Relaxed surfaces of AlTa2 (P42/mnm)

Miller indices refer to the conventional cell with roughly a = 9.9 Å, c = 5.2 Å. A slab's termination, or an adsorbate's site, needn't be the most stable one. Unless it was free, the lattice is the bulk crystal's, which may come from another functional.

A (311) slab (40 Al and 80 Ta atoms), relaxed in r2SCAN with the first 47 atoms held:
120
Lattice="11.1807 0 0 3.9582 16.9759 0 0 0 25.8315" pbc="T T F"
Ta 8.466 0.792 11.027
Al 6.948 3.451 10.984
Al 1.358 3.308 11.182
Ta 11.648 6.233 11.33
Ta 10.534 10.974 11.277
Ta 5.474 5.829 11.368
Ta 2.826 7.621 11.516
Ta 3.749 13.619 11.505
Ta 4.168 2.998 11.645
Al 9.548 8.309 11.575
Ta 5.091 8.996 11.635
Ta 7.449 10.384 11.82
Ta 13.623 10.788 11.782
Ta 8.563 5.643 11.873
Al 6.559 13.309 11.968
Ta 10.631 15.825 12.123
Al 12.149 13.167 12.167
Ta 10.823 1.411 12.283
Ta 5.625 15.918 12.518
Ta 9.339 12.827 12.608
Al 4.064 0.324 12.746
Al 11.85 8.904 12.813
Al 6.366 1.687 12.916
Ta 13.717 15.499 12.856
Ta 2.973 4.851 12.976
Al 4.84 11.446 13.019
Al 8.667 3.05 13.085
Ta 7.351 7.523 13.223
Ta 11.065 4.432 13.313
Ta 1.908 1.963 13.548
Ta 6.058 4.525 13.709
Al 4.541 7.183 13.665
Al 10.131 7.041 13.863
Ta 3.067 9.562 14.05
Ta 9.241 9.966 14.011
Ta 8.127 14.707 13.959
Ta 8.564 0.376 14.187
Ta 11.599 11.354 14.197
Ta 1.76 6.731 14.326
Al 7.141 12.041 14.256
Ta 13.864 12.729 14.316
Ta 5.041 14.116 14.502
Ta 11.215 14.521 14.463
Al 0.193 0.066 14.65
Ta 6.155 9.376 14.554
Ta 4.266 2.582 14.804
Al 9.741 16.899 14.848
Al 5.466 1.543 7.555
Al 3.846 11.456 7.675
Al 6.101 12.646 7.803
Ta 11.759 14.032 7.788
Ta 8.908 14.093 8.031
Ta 5.016 16.756 8.087
Al 13.334 16.705 8.204
Ta 10.407 11.686 8.342
Ta 3.595 14.101 8.485
Al 7.787 16.693 8.481
Ta 7.868 2.237 8.753
Ta 3.006 2.483 8.839
Al 11.859 4.546 8.793
Ta 1.877 7.126 8.773
Ta 5.298 3.934 8.933
Ta 6.115 9.829 8.9
Ta 10.607 16.211 8.963
Ta 7.493 5.265 9.095
Ta 4.834 7.09 9.137
Ta 11.014 1.804 9.26
Ta 9.984 6.636 9.31
Al 8.951 9.539 9.311
Al 3.299 9.487 9.393
Ta 12.957 12.137 9.513
Ta 5.979 14.694 9.587
Ta 8.054 12.235 9.778
Ta 11.75 9.019 9.938
Al 3.053 5.144 10.158
Ta 4.986 11.652 10.247
Al 10.435 13.627 10.179
Al 12.722 14.953 10.248
Ta 5.455 1.134 10.307
Al 7.26 7.739 10.369
Ta 9.714 3.75 10.453
Al 3.795 16.273 10.454
Ta 2.241 0.693 10.589
Ta 8.308 15.217 10.815
Ta 8.383 5.139 15.01
Ta 10.487 2.687 15.234
Al 1.715 4.068 15.374
Al 9.419 12.631 15.45
Ta 6.973 16.603 15.383
Ta 7.277 2.247 15.523
Al 3.961 5.402 15.578
Al 6.255 6.726 15.646
Ta 11.772 8.675 15.663
Al 13.634 15.206 15.673
Ta 4.927 11.335 15.893
Ta 8.621 8.126 16.044
Ta 10.709 5.647 16.232
Ta 3.751 8.227 16.245
Al 7.719 10.827 16.521
Al 13.379 10.84 16.479
Ta 6.723 13.725 16.512
Ta 1.714 1.564 16.585
Ta 11.856 13.254 16.688
Ta 9.208 15.091 16.741
Ta 6.08 4.144 16.873
Ta 10.521 10.551 16.868
Ta 11.396 16.434 16.898
Ta 9.743 0.904 17.002
Al 4.819 15.795 17.034
Ta 4.87 1.141 17.08
Ta 3.588 13.197 17.062
Al 8.911 3.667 17.348
Ta 1.877 6.263 17.281
Ta 6.278 8.67 17.491
Al 3.353 3.665 17.613
Ta 11.687 3.588 17.755
Ta 7.778 6.271 17.801
Ta 4.926 6.321 18.015
Al 10.605 7.741 17.959
Al 7.274 1.847 18.278

A (110) slab (20 Al and 40 Ta atoms), relaxed in r2SCAN with the first 22 atoms held:
60
Lattice="5.1882 0 0 0 14.0064 0 0 0 27.5342" pbc="T T F"
Al 0 2.302 11.709
Ta 0 7.003 11.65
Al 0 11.704 11.709
Al 0 0 13.081
Ta 2.594 1.431 13.081
Ta 1.288 4.462 13.081
Ta 3.9 4.462 13.081
Al 2.594 7.003 13.081
Ta 1.288 9.544 13.081
Ta 3.9 9.544 13.081
Ta 2.594 12.576 13.081
Al 0 2.302 14.453
Ta 0 7.003 14.512
Al 0 11.704 14.453
Ta 2.594 2.847 15.429
Al 2.594 5.631 15.383
Al 2.594 8.375 15.383
Ta 2.594 11.159 15.429
Ta 1.306 0 15.622
Ta 3.882 0 15.622
Ta 0 4.655 15.928
Ta 0 9.351 15.928
Al 0 4.825 7.488
Al 0 9.182 7.488
Ta 0 0 7.875
Al 2.594 1.374 8.293
Al 2.594 12.632 8.293
Ta 2.594 4.277 8.408
Ta 2.594 9.729 8.408
Ta 1.287 7.003 8.726
Ta 3.901 7.003 8.726
Ta 0 2.355 8.928
Ta 0 11.651 8.928
Ta 0 4.639 10.224
Ta 0 9.367 10.224
Ta 1.31 0 10.521
Ta 3.878 0 10.521
Ta 2.594 2.856 10.685
Ta 2.594 11.151 10.685
Al 2.594 5.619 10.807
Al 2.594 8.388 10.807
Ta 0 2.326 17.271
Ta 0 11.68 17.271
Ta 1.302 7.003 17.613
Ta 3.886 7.003 17.613
Al 2.594 1.318 17.766
Ta 2.594 4.108 17.759
Ta 2.594 9.899 17.759
Al 2.594 12.689 17.766
Al 0 4.748 18.773
Al 0 9.258 18.773
Ta 0 0 18.9
Ta 1.312 2.528 19.886
Ta 3.876 2.528 19.886
Ta 2.594 5.585 19.915
Ta 2.594 8.422 19.915
Ta 1.312 11.478 19.886
Ta 3.876 11.478 19.886
Al 2.594 0 20.22
Al 0 7.003 20.247

A (101) slab (30 Al and 60 Ta atoms), relaxed in r2SCAN with the first 30 atoms held:
90
Lattice="9.904 0 0 0 11.1807 0 0 0 28.0751" pbc="T T F"
Ta 9.551 0.357 12.046
Ta 5.305 5.948 12.046
Ta 1.797 2.617 12.316
Al 2.598 5.397 12.334
Ta 3.155 8.207 12.316
Al 2.354 10.988 12.334
Al 0 4.815 12.639
Al 4.952 10.405 12.639
Al 7.306 4.233 12.944
Al 7.55 9.823 12.944
Ta 6.749 1.423 12.962
Ta 8.107 7.013 12.962
Ta 4.599 3.682 13.232
Ta 0.353 9.273 13.232
Al 9.247 2.514 13.845
Al 5.61 8.104 13.845
Ta 3.94 1.325 14.468
Ta 1.012 6.915 14.468
Ta 1.797 3.829 14.63
Ta 3.155 9.42 14.63
Ta 1.279 0.741 14.773
Ta 3.673 6.331 14.773
Ta 8.625 0.116 15.101
Ta 6.231 5.706 15.101
Ta 6.749 2.618 15.244
Ta 8.107 8.208 15.244
Ta 8.892 5.123 15.406
Ta 5.964 10.713 15.406
Al 4.294 3.934 16.029
Al 0.658 9.524 16.029
Al 2.589 2.909 7.745
Ta 5.233 3.596 7.704
Al 2.363 8.499 7.745
Ta 9.623 9.186 7.704
Ta 1.868 0.029 7.881
Ta 3.084 5.62 7.881
Al 0.041 2.415 8.046
Al 4.911 8.005 8.046
Al 7.308 1.819 8.327
Al 7.548 7.41 8.327
Ta 8.131 4.487 8.413
Ta 6.725 10.077 8.413
Ta 4.623 1.308 8.738
Ta 0.329 6.898 8.738
Al 9.246 0.153 9.292
Al 5.61 5.744 9.292
Ta 0.998 4.52 9.769
Ta 3.954 10.111 9.769
Ta 1.789 1.395 10.041
Ta 3.163 6.986 10.041
Ta 3.667 3.933 10.17
Ta 1.285 9.523 10.17
Ta 6.237 3.315 10.489
Ta 8.619 8.905 10.489
Ta 6.761 0.213 10.624
Ta 8.095 5.803 10.624
Ta 8.916 2.7 10.757
Ta 5.94 8.29 10.757
Al 4.295 1.546 11.459
Al 0.657 7.137 11.459
Ta 9.561 2.79 16.666
Ta 5.295 8.38 16.666
Al 2.361 2.187 16.911
Al 2.591 7.777 16.911
Ta 1.817 5.01 17.019
Ta 3.135 10.6 17.019
Al 4.943 1.602 17.22
Al 0.009 7.192 17.22
Al 7.535 1.002 17.484
Al 7.321 6.593 17.484
Ta 6.747 3.804 17.641
Ta 8.109 9.394 17.641
Ta 0.346 0.501 17.806
Ta 4.606 6.091 17.806
Al 9.253 4.957 18.518
Al 5.603 10.547 18.518
Ta 3.968 3.757 18.98
Ta 0.984 9.347 18.98
Ta 3.149 0.858 19.301
Ta 1.323 3.101 19.29
Ta 1.803 6.449 19.301
Ta 3.629 8.691 19.29
Ta 8.587 2.42 19.57
Ta 6.269 8.01 19.57
Ta 6.041 1.995 19.781
Ta 8.815 7.586 19.781
Ta 6.709 5.213 19.864
Ta 8.147 10.803 19.864
Al 0.715 0.607 20.556
Al 4.237 6.197 20.556

A (221) slab (40 Al and 80 Ta atoms), relaxed in r2SCAN with the first 41 atoms held:
120
Lattice="14.0064 0 0 7.0032 12.5186 0 0 0 26.6399" pbc="T T F"
Ta 7.003 7.8 11.603
Al 11.704 7.833 11.555
Al 16.308 7.833 11.555
Ta 14.006 6.096 11.793
Ta 7.003 2.887 11.944
Al 7.003 10.751 11.869
Ta 12.576 10.751 11.869
Ta 15.437 10.751 11.869
Ta 14.006 1.183 12.134
Al 4.701 1.15 12.183
Al 9.305 1.15 12.183
Ta 9.544 11.834 12.6
Ta 18.468 11.834 12.6
Ta 4.156 3.846 12.825
Ta 9.85 3.846 12.825
Ta 4.655 7.008 12.777
Ta 9.351 7.008 12.777
Al 12.634 3.821 12.863
Al 15.379 3.821 12.863
Al 7.003 0.383 13.32
Ta 14.006 8.262 13.255
Ta 7.003 5.022 13.385
Ta 11.159 9.437 13.815
Ta 16.853 9.437 13.815
Al 5.631 9.463 13.777
Al 8.375 9.463 13.777
Ta 11.658 6.276 13.863
Ta 16.354 6.276 13.863
Ta 2.541 1.45 14.04
Ta 11.465 1.45 14.04
Ta 7.003 12.101 14.506
Al 11.704 12.134 14.457
Al 16.308 12.134 14.457
Ta 14.006 10.397 14.696
Ta 5.573 2.533 14.771
Ta 8.434 2.533 14.771
Al 14.006 2.533 14.771
Ta 7.003 7.188 14.847
Ta 14.006 5.483 15.037
Al 4.701 5.451 15.085
Al 9.305 5.451 15.085
Al 14.006 4.533 7.593
Ta 7.003 11.865 7.676
Al 5.696 0.983 8.039
Al 8.31 0.983 8.039
Ta 2.584 0.8 8.062
Ta 11.422 0.8 8.062
Ta 9.401 10.479 8.221
Ta 18.612 10.479 8.221
Ta 4.56 5.108 8.439
Ta 9.447 5.108 8.439
Al 2.206 3.608 8.631
Al 11.801 3.608 8.631
Ta 7.003 3.575 8.825
Al 7.003 6.566 8.774
Ta 14.006 1.74 8.963
Ta 12.618 6.408 9.116
Ta 15.395 6.408 9.116
Ta 14.006 11.05 9.064
Al 11.72 9.317 9.278
Al 16.292 9.317 9.278
Ta 7.003 9.467 9.35
Ta 4.472 7.449 9.692
Ta 9.534 7.449 9.692
Ta 4.676 2.765 9.871
Ta 9.33 2.765 9.871
Ta 11.12 12.078 9.858
Ta 16.893 12.078 9.858
Al 8.349 12.076 10.078
Al 19.664 12.076 10.078
Ta 14.006 3.927 10.383
Al 14.006 8.609 10.407
Ta 7.003 0.576 10.531
Ta 2.331 1.969 10.924
Ta 11.675 1.969 10.924
Ta 2.903 5.147 10.872
Ta 11.103 5.147 10.872
Al 5.677 5.2 10.906
Al 8.329 5.2 10.906
Ta 9.54 9.674 11.082
Ta 18.473 9.674 11.082
Ta 2.537 3.611 15.553
Ta 11.469 3.611 15.553
Al 12.682 8.085 15.737
Al 15.331 8.085 15.737
Ta 9.338 11.314 15.72
Ta 18.675 11.314 15.72
Ta 9.905 8.13 15.778
Ta 18.107 8.13 15.778
Ta 7.003 0.182 16.113
Al 7.003 4.683 16.232
Ta 7.003 9.312 16.319
Al 1.356 1.215 16.554
Al 12.65 1.215 16.554
Ta 4.125 1.207 16.778
Ta 9.882 1.207 16.778
Ta 11.688 10.524 16.757
Ta 16.325 10.524 16.757
Ta 11.477 5.828 16.946
Ta 16.536 5.828 16.946
Ta 14.006 3.815 17.291
Al 4.717 3.972 17.363
Al 9.289 3.972 17.363
Ta 5.604 6.897 17.484
Ta 8.403 6.897 17.484
Ta 7.003 2.234 17.564
Ta 7.003 11.577 17.626
Ta 14.006 9.723 17.834
Al 14.006 6.728 17.868
Al 9.16 9.66 18.051
Al 18.853 9.66 18.051
Ta 11.523 8.19 18.186
Ta 16.49 8.19 18.186
Ta 2.402 2.807 18.412
Ta 11.605 2.807 18.412
Al 12.696 12.301 18.603
Al 15.317 12.301 18.603
Ta 9.593 12.451 18.554
Ta 18.419 12.451 18.554
Ta 14.006 1.402 18.945

A (310) slab (40 Al and 80 Ta atoms), relaxed in r2SCAN with the first 48 atoms held:
120
Lattice="5.1882 0 0 0 31.3193 0 0 0 28.3228" pbc="T T F"
Al 0 3.132 11.718
Al 2.594 18.792 11.718
Al 0 0.459 11.916
Ta 2.594 14.024 11.96
Al 2.594 9.198 12.178
Ta 0 29.014 12.183
Ta 2.594 4.412 12.358
Ta 2.594 30.855 12.545
Al 0 23.61 12.594
Ta 1.306 26.192 12.577
Ta 3.882 26.192 12.577
Ta 1.288 21.065 12.855
Ta 3.9 21.065 12.855
Ta 0 18.152 12.998
Ta 0 15.418 13.215
Al 2.594 16.535 13.164
Al 2.594 11.653 13.405
Ta 0 12.769 13.354
Ta 0 10.036 13.571
Ta 1.288 7.123 13.714
Ta 3.9 7.123 13.714
Ta 1.306 1.995 13.991
Ta 3.882 1.995 13.991
Al 0 4.577 13.975
Ta 2.594 28.652 14.023
Ta 2.594 23.776 14.211
Al 2.594 18.989 14.391
Ta 0 30.492 14.386
Ta 2.594 14.163 14.609
Al 0 27.728 14.653
Al 2.594 9.396 14.85
Al 0 25.055 14.85
Al 0 22.383 15.048
Ta 2.594 4.628 15.092
Ta 0 19.618 15.315
Al 2.594 31.121 15.31
Ta 2.594 26.335 15.49
Al 0 14.214 15.725
Ta 1.306 16.796 15.709
Ta 3.882 16.796 15.709
Ta 2.594 21.459 15.677
Ta 1.288 11.669 15.987
Ta 3.9 11.669 15.987
Ta 0 8.756 16.13
Ta 0 6.022 16.347
Al 2.594 7.139 16.296
Al 2.594 2.257 16.537
Ta 0 3.373 16.486
Al 0 23.328 7.511
Ta 1.277 25.835 7.709
Ta 3.911 25.835 7.709
Ta 2.594 16.284 7.924
Ta 1.243 20.816 7.934
Ta 3.946 20.816 7.934
Al 2.594 6.342 8.141
Ta 0 17.941 8.129
Ta 2.594 11.281 8.264
Al 0 15.196 8.307
Al 0 12.513 8.503
Al 2.594 28.255 8.509
Al 0 9.852 8.701
Ta 2.594 23.407 8.705
Ta 0 6.921 9.057
Al 2.594 18.655 9.058
Ta 2.594 13.838 9.21
Al 0 1.69 9.437
Ta 2.594 8.923 9.41
Ta 1.31 4.323 9.573
Ta 3.878 4.323 9.573
Ta 0 27.665 9.71
Ta 1.297 30.465 9.845
Ta 3.891 30.465 9.845
Ta 0 24.868 10.039
Al 2.594 25.967 10.08
Ta 0 22.164 10.18
Al 2.594 21.064 10.323
Ta 0 19.415 10.442
Ta 1.295 16.533 10.539
Ta 3.893 16.533 10.539
Al 0 13.98 10.807
Ta 2.594 1.825 10.868
Ta 2.594 6.722 10.881
Ta 1.303 11.397 10.859
Ta 3.885 11.397 10.859
Ta 0 8.555 11.202
Al 2.594 28.389 11.255
Ta 2.594 23.553 11.489
Al 0 5.816 11.553
Ta 0 0.629 16.666
Ta 1.285 29.073 16.871
Ta 3.903 29.073 16.871
Ta 2.594 19.213 17.13
Ta 1.307 23.932 17.122
Ta 3.881 23.932 17.122
Al 0 26.526 17.069
Ta 2.594 14.343 17.349
Al 2.594 9.545 17.5
Ta 0 21.123 17.505
Ta 2.594 4.807 17.893
Al 0 18.279 17.853
Al 2.594 0.026 18.072
Al 0 15.653 18.054
Al 0 12.979 18.231
Ta 2.594 26.581 18.243
Ta 2.594 16.86 18.321
Ta 0 10.244 18.431
Al 2.594 21.748 18.509
Ta 1.242 7.384 18.646
Ta 3.946 7.384 18.646
Ta 2.594 11.908 18.626
Ta 1.25 2.343 18.906
Ta 3.938 2.343 18.906
Al 0 4.871 19.054
Ta 0 30.731 19.103
Ta 0 27.963 19.432
Ta 0 22.787 19.491
Al 2.594 29.155 19.497
Ta 0 25.373 19.55
Al 2.594 24.155 19.73
Ta 2.594 26.749 20.748

A (111) slab (30 Al and 60 Ta atoms), relaxed in r2SCAN with the first 30 atoms held:
90
Lattice="11.1807 0 0 2.4075 10.9184 0 0 0 26.9434" pbc="T T F"
Al 11.181 8.984 11.619
Ta 13.379 10.75 12.082
Al 2.6 0.329 12.333
Al 0.881 2.469 12.333
Ta 10.289 4.616 12.306
Ta 6.723 9.054 12.306
Al 8.191 0.551 12.436
Al 2.301 7.88 12.436
Ta 5.283 4.245 12.47
Ta 5.381 1.064 12.654
Ta 2.197 5.026 12.654
Ta 7.788 6.257 13.225
Ta 7.641 3.127 13.314
Ta 4.699 6.788 13.314
Al 3.183 2.557 13.703
Ta 10.873 6.901 13.703
Ta 9.081 9.132 13.703
Ta 9.906 1.988 14.093
Ta 4.074 9.245 14.093
Ta 12.166 9.776 14.181
Ta 4.168 0.089 14.753
Ta 0.985 4.051 14.753
Ta 1.083 0.87 14.936
Al 9.356 4.564 14.971
Al 6.472 8.153 14.971
Ta 7.257 0.499 15.101
Al 5.484 2.646 15.074
Al 3.765 4.786 15.074
Ta 2.05 6.979 15.101
Ta 6.575 5.283 15.325
Al 13.459 10.814 7.658
Ta 2.265 1.82 8.064
Al 5.008 2.303 8.172
Al 3.327 4.394 8.172
Ta 6.491 0.01 8.32
Al 10.582 2.379 8.291
Ta 1.407 6.337 8.32
Al 4.602 9.822 8.291
Ta 7.939 3.093 8.543
Ta 7.757 6.233 8.538
Ta 4.73 7.087 8.543
Ta 10.329 8.299 8.986
Ta 9.983 5.072 9.21
Ta 7.103 8.657 9.21
Al 5.605 4.504 9.524
Ta 8.968 0.117 9.582
Ta 2.045 8.732 9.582
Ta 4.074 0.261 9.887
Ta 1.132 3.922 9.887
Ta 1.07 0.86 10.04
Ta 6.613 1.981 10.497
Ta 3.358 6.031 10.497
Ta 3.53 2.836 10.792
Al 11.721 6.497 10.847
Al 8.868 10.047 10.847
Ta 9.629 2.432 10.921
Al 7.866 4.564 10.944
Al 6.151 6.699 10.944
Ta 4.448 8.88 10.921
Ta 8.972 7.209 11.075
Al 8.78 7.055 15.772
Ta 10.975 8.819 16.337
Al 9.675 0.539 16.462
Ta 7.926 2.681 16.484
Ta 4.325 7.163 16.484
Al 2.61 9.332 16.462
Ta 2.846 2.287 16.64
Al 11.085 5.982 16.554
Al 8.229 9.537 16.554
Ta 10.929 3.121 16.889
Ta 5.401 10.001 16.889
Ta 5.34 4.291 17.421
Ta 5.226 1.191 17.531
Ta 2.288 4.847 17.531
Ta 8.565 4.965 17.801
Ta 6.693 7.295 17.801
Al 0.745 0.598 17.881
Ta 7.552 0.034 18.191
Ta 1.659 7.368 18.191
Ta 9.591 7.707 18.402
Ta 9.58 2.037 18.844
Ta 4.052 8.917 18.844
Ta 12.179 9.786 18.875
Al 6.967 2.799 19.095
Ta 11.027 5.081 19.069
Al 4.233 6.201 19.095
Ta 7.336 9.674 19.069
Al 3.01 0.685 19.241
Al 1.317 2.792 19.241
Ta 4.029 3.237 19.316

A (211) slab (40 Al and 80 Ta atoms), relaxed in r2SCAN with the first 50 atoms held:
120
Lattice="11.1807 0 0 -4.815 13.512 0 0 0 29.0812" pbc="T T F"
Ta 4.168 0.53 11.871
Ta -3.148 9.893 11.922
Ta 5.474 3.36 12.162
Ta 0.468 3.764 12.204
Ta 4.944 9.416 12.169
Ta 6.008 12.36 12.181
Al -0.751 11.203 12.42
Ta 8.563 3.078 12.619
Ta 2.826 5.087 12.661
Al -1.632 5.749 12.856
Al 1.551 12.505 12.856
Ta 5.091 6.411 13.051
Ta -0.647 8.421 13.093
Al 8.667 0.295 13.293
Ta 2.973 2.082 13.543
Ta 7.449 7.735 13.508
Ta -2.907 12.65 13.531
Ta 2.442 8.138 13.551
Ta -0.116 1.605 13.791
Ta 3.749 10.968 13.842
Ta 6.058 1.617 14.196
Al 0.669 6.087 14.187
Al 6.559 10.572 14.234
Ta 7.351 4.652 14.316
Al 0.968 10.393 14.4
Al 4.541 4.231 14.681
Al -1.05 4.052 14.847
Ta -1.842 9.973 14.765
Al 4.84 8.537 14.894
Ta -0.549 13.008 14.885
Ta 1.76 3.657 15.24
Ta 5.625 13.02 15.29
Ta 3.067 6.486 15.53
Ta 2.536 12.542 15.538
Ta 8.416 1.974 15.55
Ta -1.94 6.89 15.573
Al 1.657 0.817 15.788
Ta 6.155 6.204 15.988
Ta 0.418 8.213 16.03
Al 3.958 2.119 16.225
Al 7.141 8.875 16.225
Ta 2.683 9.538 16.42
Ta -3.054 11.547 16.462
Al 6.26 3.422 16.661
Ta -0.5 2.264 16.9
Ta 0.565 5.208 16.912
Ta 5.041 10.861 16.877
Ta 0.034 11.264 16.919
Ta 6.156 0.582 17.21
Ta 8.657 4.731 17.159
Al 0.562 13.353 7.555
Al 5.878 4.33 7.711
Ta 6.067 8.768 7.75
Ta -3.726 11.637 7.8
Al 4.612 11.544 7.913
Al -0.997 11.377 8.143
Ta 3.273 3.581 8.2
Ta 4.363 6.698 8.328
Ta 1.908 11.003 8.497
Ta -0.82 7.012 8.701
Ta 7.807 0.265 8.818
Ta 7.559 6.223 8.784
Ta 2.853 0.651 8.906
Ta -2.829 9.223 8.88
Al 1.715 8.08 9.03
Ta 5.212 1.966 9.332
Al 0.674 2.695 9.297
Ta 6.228 13.383 9.269
Al 3.943 9.4 9.482
Ta 7.539 3.301 9.738
Ta 1.826 5.251 9.691
Al 6.203 10.661 9.989
Ta -1.286 4.736 10.203
Ta 4.786 5.004 10.188
Ta -0.494 9.491 10.167
Ta 0.649 12.395 10.205
Ta 6.12 7.805 10.413
Ta -2.571 12.024 10.403
Al 3.015 2.944 10.843
Ta 3.645 12.016 10.779
Ta 9.726 1.488 10.851
Al -2.265 7.467 10.928
Al 3.348 7.293 11.047
Al 6.945 1.112 11.321
Ta 0.544 6.84 11.331
Al 1.328 0.961 11.469
Al 7.237 5.42 11.513
Ta 1.863 9.874 11.512
Al -1.752 9.212 17.505
Al 8.987 0.139 17.595
Ta 3.653 4.734 17.582
Ta 4.943 7.786 17.74
Al -1.431 13.506 17.677
Al 7.751 7.158 18.092
Al 2.156 7.341 18.056
Ta -4.221 13.17 18.2
Ta 1.855 2.615 18.345
Al 2.455 11.642 18.272
Ta -0.699 6.867 18.549
Ta 8.107 2.592 18.672
Ta 4.855 2.122 18.878
Ta 6.083 5.081 18.946
Ta 0.555 9.559 18.917
Ta 6.772 9.921 18.855
Al -0.672 3.987 19.106
Ta 3.759 9.429 19.302
Ta -2.003 11.342 19.254
Al 1.548 5.212 19.597
Ta 10.434 1.301 19.702
Al 4.897 12.004 19.703
Ta 0.22 12.634 19.67
Ta 7.301 0.493 20.014
Al 3.852 6.498 20.006
Ta 2.573 0.684 20.147
Ta 8.422 5.603 20.153
Ta -2.178 8.461 20.16
Ta 6.402 7.524 20.366
Ta 3.682 3.694 20.453
Al 6.556 3.181 20.887
Al 4.929 1.26 21.523

A (100) slab (20 Al and 40 Ta atoms), relaxed in r2SCAN:
60
Lattice="5.1882 0 0 0 9.904 0 0 0 34.4639" pbc="T T F"
Al 0 0.696 7.41
Ta 1.257 3.039 8.192
Ta 3.931 3.039 8.192
Ta 2.594 0.503 8.498
Ta 0 5.891 8.928
Al 2.594 7.555 9.033
Ta 0 8.6 9.414
Al 2.594 4.977 9.718
Ta 0 1.268 10.135
Al 2.594 2.362 10.525
Ta 0 3.974 10.854
Ta 2.594 9.551 11.036
Ta 1.287 6.759 11.563
Ta 3.901 6.759 11.563
Al 0 9.249 12.147
Al 2.594 4.318 12.397
Ta 1.308 1.799 12.978
Ta 3.88 1.799 12.978
Ta 0 4.605 13.499
Ta 2.594 8.895 13.717
Al 0 7.309 14.082
Ta 2.594 6.238 14.408
Al 0 9.902 14.752
Ta 2.594 3.677 15.11
Al 0 2.598 15.423
Ta 2.594 1.008 15.761
Ta 0 5.318 16.034
Ta 1.305 8.106 16.543
Ta 3.883 8.106 16.543
Al 2.594 5.608 17.112
Al 0 0.656 17.352
Ta 1.289 3.154 17.921
Ta 3.9 3.154 17.921
Ta 2.594 0.366 18.43
Ta 0 5.96 18.703
Al 2.594 7.55 19.041
Ta 0 8.629 19.354
Al 2.594 4.95 19.712
Ta 0 1.286 20.056
Al 2.594 2.357 20.382
Ta 0 3.943 20.747
Ta 2.594 9.557 20.965
Ta 1.286 6.751 21.486
Ta 3.902 6.751 21.486
Al 0 9.27 22.067
Al 2.594 4.297 22.317
Ta 1.307 1.807 22.901
Ta 3.881 1.807 22.901
Ta 0 4.599 23.428
Ta 2.594 8.926 23.61
Al 0 7.314 23.939
Ta 2.594 6.22 24.329
Al 0 0.025 24.746
Ta 2.594 3.648 25.05
Al 0 2.603 25.431
Ta 2.594 0.939 25.536
Ta 0 5.455 25.966
Ta 1.337 7.991 26.272
Ta 3.851 7.991 26.272
Al 2.594 5.648 27.053

A (310) slab (40 Al and 80 Ta atoms), relaxed in r2SCAN with the first 43 atoms held:
120
Lattice="5.1882 0 0 0 31.3193 0 0 0 27.2846" pbc="T T F"
Ta 1.306 1.995 11.575
Ta 3.882 1.995 11.575
Al 0 4.577 11.559
Ta 2.594 28.652 11.607
Ta 2.594 23.776 11.794
Al 2.594 18.989 11.975
Ta 0 30.492 11.97
Ta 2.594 14.163 12.193
Al 0 27.728 12.236
Al 2.594 9.396 12.434
Al 0 25.055 12.434
Al 0 22.383 12.632
Ta 2.594 4.628 12.676
Ta 0 19.618 12.899
Al 2.594 31.121 12.893
Ta 2.594 26.335 13.074
Al 0 14.214 13.309
Ta 1.306 16.796 13.293
Ta 3.882 16.796 13.293
Ta 2.594 21.459 13.261
Ta 1.288 11.669 13.571
Ta 3.9 11.669 13.571
Ta 0 8.756 13.714
Ta 0 6.022 13.931
Al 2.594 7.139 13.88
Al 2.594 2.257 14.121
Ta 0 3.373 14.07
Ta 0 0.64 14.287
Ta 1.288 29.046 14.43
Ta 3.9 29.046 14.43
Ta 2.594 19.256 14.739
Ta 1.306 23.919 14.707
Ta 3.882 23.919 14.707
Al 0 26.501 14.691
Ta 2.594 14.38 14.926
Al 2.594 9.594 15.107
Ta 0 21.097 15.102
Ta 2.594 4.768 15.325
Al 0 18.332 15.368
Al 2.594 0 15.566
Al 0 15.66 15.566
Al 0 12.987 15.764
Ta 2.594 26.552 15.808
Al 2.594 25.962 7.567
Al 2.594 20.969 7.777
Ta 0 24.83 7.822
Ta 0 27.332 7.788
Ta 0 22.101 7.998
Al 0 13.928 8.204
Ta 0 19.352 8.155
Ta 1.253 16.463 8.39
Ta 3.935 16.463 8.39
Ta 2.594 6.887 8.642
Ta 1.245 11.417 8.645
Ta 3.943 11.417 8.645
Ta 0 8.548 8.837
Al 2.594 28.327 8.809
Ta 2.594 23.51 8.877
Ta 2.594 1.928 8.967
Al 0 5.808 9.035
Al 0 3.135 9.233
Al 2.594 18.792 9.231
Al 0 0.503 9.425
Ta 2.594 13.985 9.389
Al 2.594 9.259 9.776
Ta 0 28.966 9.778
Ta 2.594 4.449 9.934
Al 0 23.603 10.225
Ta 1.31 26.141 10.182
Ta 3.878 26.141 10.182
Ta 2.594 30.893 10.157
Ta 1.284 21.087 10.419
Ta 3.904 21.087 10.419
Ta 0 18.169 10.606
Ta 0 15.42 10.751
Al 2.594 16.53 10.787
Ta 0 12.756 10.895
Al 2.594 11.669 11.036
Ta 0 10.008 11.159
Ta 1.295 7.139 11.259
Ta 3.894 7.139 11.259
Al 2.594 21.708 16.05
Ta 0 10.255 16.091
Ta 2.594 16.941 16.264
Ta 1.303 7.397 16.428
Ta 3.885 7.397 16.428
Ta 2.594 12.077 16.401
Al 0 4.811 16.48
Ta 1.295 2.257 16.747
Ta 3.893 2.257 16.747
Ta 0 30.696 16.841
Al 2.594 29.044 16.96
Ta 0 27.943 17.104
Al 2.594 24.13 17.209
Ta 0 25.233 17.247
Ta 1.316 19.579 17.492
Ta 3.872 19.579 17.492
Ta 0 22.432 17.577
Ta 1.329 14.552 17.754
Ta 3.859 14.552 17.754
Ta 2.594 9.892 17.879
Al 0 17.095 17.885
Ta 2.594 4.949 18.075
Al 2.594 0.133 18.227
Ta 0 11.871 18.258
Al 0 8.949 18.585
Ta 2.594 26.703 18.582
Al 0 6.28 18.781
Ta 2.594 17.21 18.838
Al 2.594 21.827 18.8
Al 0 3.596 18.98
Ta 2.594 7.513 19.004
Al 2.594 12.472 19.133
Ta 0 0.85 19.156
Ta 1.242 29.287 19.35
Ta 3.946 29.287 19.35
Ta 2.594 2.507 19.36
Ta 1.279 24.263 19.577
Ta 3.909 24.263 19.577
Al 0 26.772 19.774
